Relaxed structures from a DFT study of one Sb atom on free-standing monolayer 1H-NbS2 with one S vacancy in the upper face

They can include metastable forms and reference structures, such as a clean host or a free molecule. Learned potentials proposed many of the starting structures, and made any amorphous part.

A slab (Nb16S31Sb), relaxed in rev-vdW-DF2:
48
Lattice="13.3287 0 0 -6.6643 11.543 0 0 0 17" pbc="T T F"
S 9.968 0.009 6.634
S 13.316 0.005 6.57
S 1.686 2.902 6.644
S 11.641 2.906 6.633
S 4.993 8.632 6.642
S 8.322 8.636 6.649
S 3.346 0.017 6.651
S 4.998 2.9 6.742
S 8.31 2.897 6.747
S 0.008 5.783 6.705
S 6.652 5.765 6.741
S 1.66 8.646 6.704
S -1.656 8.652 6.722
S 6.66 0.012 6.763
S 3.344 5.765 6.75
S 9.984 5.77 6.762
Nb 1.621 0.948 8.122
Nb 11.677 0.954 8.114
Nb 6.655 9.661 8.122
Nb -0.001 3.802 8.227
Nb -3.373 9.641 8.224
Nb 3.372 9.642 8.227
Nb 4.961 0.966 8.289
Nb 8.399 0.951 8.291
Nb 3.292 3.823 8.294
Nb 10.04 3.794 8.29
Nb 6.661 3.85 8.317
Nb -1.621 6.726 8.294
Nb 1.651 6.744 8.294
Nb 5.001 6.782 8.294
Nb 8.308 6.764 8.289
Nb 0.03 9.582 8.294
S 6.661 0.015 9.827
S -1.61 2.821 9.808
S 1.609 2.824 9.806
S 0.007 5.73 9.847
S 3.341 5.767 9.844
S 9.982 5.767 9.827
S -5.036 8.737 9.792
S -1.705 8.68 9.827
S 1.705 8.673 9.848
S 5.025 8.738 9.806
S -3.42 11.535 9.791
S 3.417 11.527 9.807
S 4.98 2.888 9.864
S 8.332 2.885 9.857
S 6.653 5.787 9.864
Sb 13.308 0.021 10.43

A slab (Nb16S31Sb), relaxed in rev-vdW-DF2:
48
Lattice="13.3287 0 0 -6.6643 11.543 0 0 0 17" pbc="T T F"
S -4.975 8.634 6.517
S 4.969 8.63 6.52
S 3.338 0.021 6.563
S 9.979 0.022 6.565
S -1.696 2.944 6.57
S 1.69 2.943 6.568
S 5 2.914 6.622
S 8.311 2.919 6.627
S 0.003 5.796 6.61
S 6.659 5.761 6.623
S -1.664 8.681 6.606
S 1.664 8.68 6.601
S 6.661 11.506 6.625
S 6.659 0.031 6.66
S 3.346 5.776 6.651
S 9.978 5.782 6.654
Nb 1.644 1.032 8.046
Nb 11.68 1.031 8.047
Nb 6.664 9.496 8.024
Nb 0 3.846 8.137
Nb -3.369 9.643 8.13
Nb 3.374 9.643 8.132
Nb 4.951 1.019 8.184
Nb 8.38 1.016 8.184
Nb 3.338 3.838 8.196
Nb 9.989 3.834 8.191
Nb 6.651 3.858 8.213
Nb -1.65 6.754 8.183
Nb 1.663 6.757 8.184
Nb 5.04 6.768 8.184
Nb 8.279 6.772 8.18
Nb 0.014 9.6 8.184
S 3.233 0.016 9.695
S 6.66 0.028 9.716
S 10.088 0.015 9.698
S 0.002 5.775 9.736
S 3.347 5.795 9.732
S 9.973 5.797 9.723
S -5.045 8.743 9.705
S -1.707 8.703 9.729
S 1.704 8.702 9.737
S 5.04 8.743 9.707
S -1.633 2.93 9.786
S 1.626 2.926 9.79
S 4.992 2.905 9.78
S 8.324 2.909 9.771
S 6.661 5.791 9.767
Sb -0.003 0.959 10.483

A slab (Nb16S31Sb), relaxed in rev-vdW-DF2:
48
Lattice="13.3287 0 0 -6.6643 11.543 0 0 0 17" pbc="T T F"
Sb 13.302 0.025 6.57
S 4.981 2.887 7.135
S 8.333 2.884 7.143
S 6.654 5.786 7.135
S 6.662 0.014 7.173
S -1.609 2.821 7.192
S 1.609 2.824 7.194
S 0.007 5.73 7.153
S 3.342 5.766 7.156
S 9.982 5.767 7.173
S -5.036 8.737 7.208
S -1.704 8.679 7.173
S 1.705 8.672 7.152
S 5.025 8.738 7.193
S -3.42 11.535 7.209
S 3.417 11.527 7.193
Nb 4.961 0.966 8.711
Nb 8.4 0.951 8.71
Nb 3.293 3.822 8.706
Nb 6.661 3.85 8.683
Nb 10.041 3.793 8.71
Nb -1.62 6.726 8.706
Nb 1.651 6.743 8.706
Nb 5.001 6.781 8.705
Nb 8.308 6.764 8.711
Nb 0.03 9.582 8.706
Nb 0 3.801 8.773
Nb -3.372 9.641 8.776
Nb 3.372 9.641 8.773
Nb 1.623 0.949 8.878
Nb 11.679 0.953 8.887
Nb 6.655 9.66 8.877
S 6.66 0.012 10.238
S 3.345 5.764 10.249
S 9.984 5.769 10.237
S 3.347 0.017 10.349
S 4.998 2.899 10.259
S 8.311 2.897 10.254
S 0.008 5.783 10.295
S 6.652 5.765 10.258
S 1.661 8.645 10.295
S -1.656 8.652 10.278
S 9.968 0.008 10.366
S 13.318 0.004 10.43
S 1.686 2.902 10.357
S 11.641 2.906 10.367
S 4.994 8.632 10.357
S 8.323 8.636 10.35

A slab (Nb16S31Sb), relaxed in rev-vdW-DF2:
48
Lattice="13.3287 0 0 -6.6643 11.543 0 0 0 17" pbc="T T F"
Sb 0.001 3.867 6.146
S 1.818 2.813 7.581
S 11.506 2.814 7.574
S -0.002 5.899 7.62
S 8.344 8.574 7.646
S -3.284 11.487 7.634
S 3.279 11.49 7.633
S 5.036 2.854 7.679
S 8.285 2.852 7.682
S 3.377 5.742 7.682
S 6.663 5.728 7.674
S 9.948 5.742 7.676
S -1.688 8.632 7.687
S 1.684 8.63 7.687
S 4.982 8.576 7.652
S -0.005 11.511 7.71
S 6.66 11.477 8.167
Nb -0.005 3.799 9.128
Nb 1.857 0.982 9.204
Nb 11.466 0.984 9.2
Nb 3.358 3.825 9.239
Nb 9.967 3.825 9.232
Nb -1.718 6.693 9.238
Nb 1.714 6.689 9.243
Nb 6.669 9.346 9.221
Nb -3.365 9.582 9.243
Nb 3.357 9.584 9.242
Nb 8.348 0.948 9.253
Nb 4.973 0.954 9.253
Nb 6.658 3.85 9.26
Nb 5.047 6.694 9.267
Nb 8.278 6.693 9.264
Nb 0.001 9.562 9.253
S 1.63 2.849 10.746
S -1.64 2.852 10.744
S -0.003 5.689 10.72
S 5 2.852 10.82
S 8.325 2.851 10.813
S 3.338 5.722 10.812
S 9.989 5.72 10.808
S -1.68 8.61 10.807
S 1.678 8.612 10.808
S 4.993 8.632 10.835
S 8.335 8.626 10.839
S -3.354 11.499 10.833
S -0.004 11.511 10.797
S 3.356 11.499 10.832
S 6.665 5.721 10.854

A slab (Nb16S31Sb), relaxed in rev-vdW-DF2:
48
Lattice="13.3287 0 0 -6.6643 11.543 0 0 0 17" pbc="T T F"
S 6.663 9.851 6.239
Sb -0.01 0.66 6.679
S 3.277 0.089 7.539
S 10.041 0.092 7.54
S -4.803 8.54 7.488
S 4.798 8.541 7.486
S 6.661 0.085 7.566
S 1.69 2.947 7.627
S 4.989 2.918 7.641
S 8.334 2.918 7.641
S -1.697 2.951 7.633
S 6.665 5.737 7.565
S -0.006 5.807 7.608
S 3.331 5.755 7.569
S 9.994 5.757 7.572
S -1.626 8.692 7.552
S 1.623 8.689 7.553
Nb 6.66 9.72 8.774
Nb -3.364 9.717 9.04
Nb 3.367 9.721 9.04
Nb 5.023 6.703 9.115
Nb 8.307 6.705 9.122
Nb -1.716 6.771 9.131
Nb 1.717 6.768 9.129
Nb 0.001 9.714 9.118
Nb 1.591 0.98 9.16
Nb 5.007 0.987 9.172
Nb 8.313 0.987 9.174
Nb 11.744 0.97 9.156
Nb 0.002 3.857 9.174
Nb 3.362 3.912 9.21
Nb 6.662 3.882 9.21
Nb 9.954 3.914 9.216
S 5.113 8.818 10.494
S 8.206 8.823 10.494
S -1.697 8.733 10.649
S 1.693 8.729 10.646
S 3.234 0.049 10.69
S 6.659 0.047 10.737
S 10.091 0.054 10.685
S 1.656 2.858 10.723
S 11.67 2.858 10.714
S -0.006 5.84 10.682
S 6.661 5.843 10.737
S -3.352 5.857 10.744
S 3.345 5.853 10.739
S 4.99 2.896 10.755
S 8.328 2.896 10.761

A slab (Nb16S31Sb), relaxed in rev-vdW-DF2:
48
Lattice="13.3287 0 0 -6.6643 11.543 0 0 0 17" pbc="T T F"
Sb 11.764 0.904 6.197
S 3.357 0.005 7.604
S 1.703 2.91 7.588
S 5 2.897 7.634
S 8.295 2.906 7.619
S -1.668 3.032 7.579
S 0.018 5.777 7.639
S 6.656 5.764 7.634
S 1.67 8.639 7.639
S 4.996 8.613 7.587
S 8.339 8.633 7.603
S -1.683 8.667 7.643
S 3.205 11.472 7.579
S 6.639 0.015 7.656
S 3.35 5.761 7.674
S 9.97 5.786 7.656
S -6.575 11.491 7.936
Nb 4.96 1.011 9.215
Nb 8.326 1.005 9.195
Nb 11.536 1.035 9.182
Nb 1.823 1.071 9.188
Nb 0.04 3.828 9.18
Nb 3.343 3.817 9.22
Nb 9.957 3.83 9.195
Nb 6.646 3.858 9.205
Nb -1.655 6.726 9.201
Nb 1.672 6.731 9.222
Nb 5.03 6.739 9.22
Nb 8.269 6.742 9.215
Nb 6.649 9.429 9.187
Nb -3.369 9.64 9.197
Nb 0.012 9.613 9.2
Nb 3.369 9.595 9.18
S 6.662 0.012 10.746
S 10.018 0.015 10.742
S 11.66 2.86 10.742
S 9.985 5.768 10.746
S 3.316 -0.001 10.79
S 1.648 2.87 10.803
S 5.013 2.892 10.793
S 8.327 2.888 10.774
S -0.005 5.741 10.763
S 3.345 5.764 10.763
S 6.666 5.756 10.793
S -5.006 8.672 10.79
S -1.683 8.667 10.756
S 1.69 8.677 10.763
S 5.003 8.681 10.803

A slab (Nb16S31Sb), relaxed in rev-vdW-DF2:
48
Lattice="13.3287 0 0 -6.6643 11.543 0 0 0 17" pbc="T T F"
Sb -0.619 1.164 6.241
S -1.626 3.384 6.162
S 1.736 2.972 6.433
S 8.391 2.995 6.359
S -0.139 11.449 6.376
S 5.045 2.913 6.546
S -3.343 5.909 6.54
S 3.413 5.841 6.643
S 0.095 5.948 6.556
S -1.697 8.7 6.601
S -3.454 11.51 6.575
S 6.663 5.775 6.672
S 8.212 8.743 6.793
S 1.832 8.798 6.789
S 5.033 8.764 6.956
S 10.321 0.076 7.131
Nb 8.136 1.032 7.677
Nb 0.019 3.917 7.972
Nb 10.02 3.961 8.021
Nb 4.958 0.979 8.061
Nb 1.651 1.081 8.088
Nb 3.382 3.838 8.112
Nb 6.76 3.772 8.132
Nb -1.652 6.79 8.143
Nb 1.732 6.741 8.212
Nb 8.357 6.684 8.221
Nb -3.341 9.643 8.23
Nb -0.024 9.618 8.166
Nb 5.038 6.674 8.306
Nb 6.705 9.386 8.621
Nb 3.374 9.55 8.628
Nb 10.679 0.927 9.348
S 13.085 0.051 9.393
S 6.729 0.072 9.534
S 8.607 2.571 9.574
S 1.647 2.909 9.621
S -1.623 3.078 9.621
S 3.274 0.054 9.697
S 5.042 2.839 9.659
S -3.284 5.721 9.7
S 0.019 5.736 9.657
S 6.739 5.613 9.776
S 3.334 5.667 9.769
S -1.647 8.666 9.755
S -4.871 8.513 9.947
S 1.524 8.594 9.873
S 5.022 8.432 10.089
S 3.374 10.928 10.838

A slab (Nb16S31Sb), relaxed in rev-vdW-DF2:
48
Lattice="13.3287 0 0 -6.6643 11.543 0 0 0 17" pbc="T T F"
S 6.681 0.001 6.847
S 5.033 2.907 6.794
S 8.323 2.908 6.787
S -3.309 5.785 6.846
S 0.008 5.759 6.839
S 6.679 5.758 6.794
S -1.674 8.681 6.832
S 1.697 8.685 6.839
S 3.375 0.006 6.866
S 9.978 0.008 6.868
S -1.665 2.926 6.867
S 1.69 2.923 6.869
S 3.332 5.79 6.851
S -4.966 8.646 6.865
S 4.994 8.647 6.869
S 0.017 0.01 7.634
Nb 5.042 1.034 8.401
Nb 8.315 1.045 8.4
Nb 3.424 3.841 8.399
Nb 9.932 3.847 8.399
Nb 0.017 3.865 8.432
Nb 6.685 3.855 8.385
Nb 5.066 6.687 8.399
Nb 8.306 6.689 8.399
Nb -1.64 6.763 8.393
Nb 1.66 6.756 8.393
Nb -3.304 9.621 8.433
Nb 0.004 9.609 8.394
Nb 3.341 9.624 8.432
Nb 1.975 1.131 8.536
Nb 11.39 1.139 8.529
Nb 6.689 9.296 8.534
S -3.306 5.786 9.941
S 3.332 5.791 9.935
S 0.017 11.541 9.943
S 5.047 2.916 9.993
S 8.31 2.917 10
S -1.702 3.015 10.04
S 1.724 3.015 10.042
S 6.679 5.743 9.992
S 0.009 5.798 9.974
S -4.905 8.569 10.047
S 4.932 8.572 10.042
S -1.639 8.66 9.982
S 1.665 8.665 9.974
S -3.192 11.533 10.048
S 3.219 11.538 10.04
Sb 0.012 0.012 10.213
